Relaxed structures: Fm-3m Cs2PbCl6(111) on Fm-3m CeO2(111)

1 cell of Cs2PbCl6(111) on 4 of CeO2(111), with [1-10] along [10-1]; the film is strained by +4.5% and +4.5% in the plane and −2.2% along its normal. The learned potential PET-MAD placed the film on the substrate, for up to three pairs of terminations. DFT then relaxed up to 6 Å on each side of the interface, with the rest of the substrate held and the rest of the film rigid, and the same atoms of each slab alone.

The interface (24 Ce, 24 Cl, 8 Cs, 48 O and 4 Pb atoms), relaxed in r2SCAN+rVV10:
108
Lattice="7.6681 0 0 -3.8341 6.6408 0 0 0 53.76" pbc="T T F"
O 0.004 0.002 6.833
O 3.838 0.002 6.833
O -1.913 3.322 6.833
O 1.921 3.322 6.833
Ce 1.919 1.106 7.588
Ce 5.753 1.106 7.588
Ce 0.002 4.427 7.588
Ce 3.836 4.427 7.588
O 0.002 2.215 8.386
O 3.836 2.215 8.386
O -1.915 5.535 8.386
O 1.919 5.535 8.386
O 1.918 1.107 9.907
O 5.752 1.107 9.907
O 0.001 4.428 9.907
O 3.835 4.428 9.907
Ce -0.002 2.216 10.703
Ce 3.832 2.216 10.703
Ce -1.919 5.536 10.703
Ce 1.915 5.536 10.703
O 0 0 11.477
O 3.834 0 11.477
O -1.917 3.32 11.477
O 1.917 3.32 11.477
O 0 2.214 13.04
O 3.834 2.214 13.04
O -1.917 5.534 13.04
O 1.917 5.534 13.04
Ce 0 0 13.823
Ce 3.834 0 13.823
Ce -1.917 3.32 13.823
Ce 1.917 3.32 13.823
O 1.917 1.107 14.605
O 5.751 1.107 14.605
O 0 4.427 14.605
O 3.834 4.427 14.605
O 0 0 16.171
O 3.834 0 16.171
O -1.917 3.32 16.171
O 1.917 3.32 16.171
Ce 1.917 1.107 16.953
Ce 5.751 1.107 16.953
Ce 0 4.427 16.953
Ce 3.834 4.427 16.953
O 0 2.214 17.736
O 3.834 2.214 17.736
O -1.917 5.534 17.736
O 1.917 5.534 17.736
O 1.915 1.108 19.299
O 5.753 1.108 19.299
O 0 4.424 19.299
O 3.834 4.427 19.301
Ce 0 2.214 20.096
Ce 3.834 2.222 20.08
Ce -1.925 5.53 20.08
Ce 1.924 5.53 20.08
O 3.834 0 20.85
O 0 0.01 20.886
O -1.908 3.315 20.887
O 1.908 3.316 20.886
O 3.833 2.221 22.389
O -1.924 5.531 22.389
O 1.923 5.53 22.389
O 0.001 2.214 22.456
Ce 3.833 0.001 23.109
Ce 1.921 3.323 23.225
Ce 5.747 3.323 23.225
Ce 3.834 6.635 23.225
O 3.834 4.428 23.912
O 1.962 1.08 23.969
O 5.706 1.083 23.967
O -0.001 4.478 23.967
Cl 1.96 3.346 26.46
Cl 5.704 3.356 26.463
Cl 3.823 6.592 26.46
Cs 3.822 0.007 26.705
Pb 3.827 4.432 27.819
Cs -0.007 2.217 29.314
Cl 3.834 2.362 29.335
Cl -2.053 5.475 29.335
Cl 2.029 5.462 29.332
Cl 5.869 1.141 32.279
Cl 1.819 1.2 32.279
Cl -0.044 4.308 32.275
Cs 3.825 4.431 32.324
Pb -0.007 2.218 33.733
Cs 3.826 0.004 35.147
Cl 0.027 0.13 35.193
Cl -1.833 3.231 35.189
Cl 1.78 3.298 35.191
Cl 3.79 2.094 38.133
Cl -1.799 5.569 38.137
Cl 1.819 5.627 38.137
Cs -0.009 2.218 38.181
Pb 3.827 0.004 39.591
Cl 2.001 1.017 41.047
Cl 5.614 1.084 41.049
Cs 3.826 4.431 41.005
Cl 0.027 4.557 41.05
Cs 3.825 0.009 44.048
Cl 2.036 3.386 44.037
Cl 5.627 3.41 44.041
Cl 3.807 6.511 44.033
Pb 3.825 4.438 45.528
Cs -0.001 2.216 46.732
Cl 3.832 2.332 46.945
Cl -2.03 5.508 46.943
Cl 1.988 5.48 46.937

The strained slab of Fm-3m Cs2PbCl6(111) alone (24 Cl, 8 Cs and 4 Pb atoms), relaxed in r2SCAN+rVV10:
36
Lattice="7.6681 0 0 -3.8341 6.6408 0 0 0 33.6" pbc="T T F"
Cl 1.989 3.365 6.548
Cl 5.658 3.39 6.546
Cl 3.799 6.554 6.543
Cs 3.826 0.01 6.761
Pb 3.817 4.438 7.946
Cs -0.014 2.217 9.416
Cl -2.061 5.492 9.446
Cl 3.835 2.363 9.451
Cl 2.013 5.462 9.451
Cl 5.865 1.137 12.413
Cl 1.815 1.195 12.413
Cl -0.048 4.304 12.409
Cs 3.821 4.427 12.457
Pb -0.012 2.214 13.867
Cs 3.822 0 15.281
Cl 0.023 0.126 15.326
Cl -1.837 3.226 15.323
Cl 1.776 3.293 15.325
Cl 3.786 2.09 18.266
Cs -0.013 2.213 18.315
Cl -1.804 5.564 18.27
Cl 1.815 5.622 18.27
Pb 3.823 0 19.725
Cs 3.822 4.427 21.138
Cl 1.997 1.013 21.18
Cl 5.61 1.08 21.182
Cl 0.023 4.553 21.184
Cs 3.821 0.004 24.182
Cl 2.032 3.382 24.17
Cl 5.623 3.406 24.174
Cl 3.803 6.506 24.167
Pb 3.82 4.433 25.662
Cs -0.006 2.212 26.865
Cl 3.828 2.327 27.079
Cl -2.034 5.504 27.076
Cl 1.984 5.476 27.07
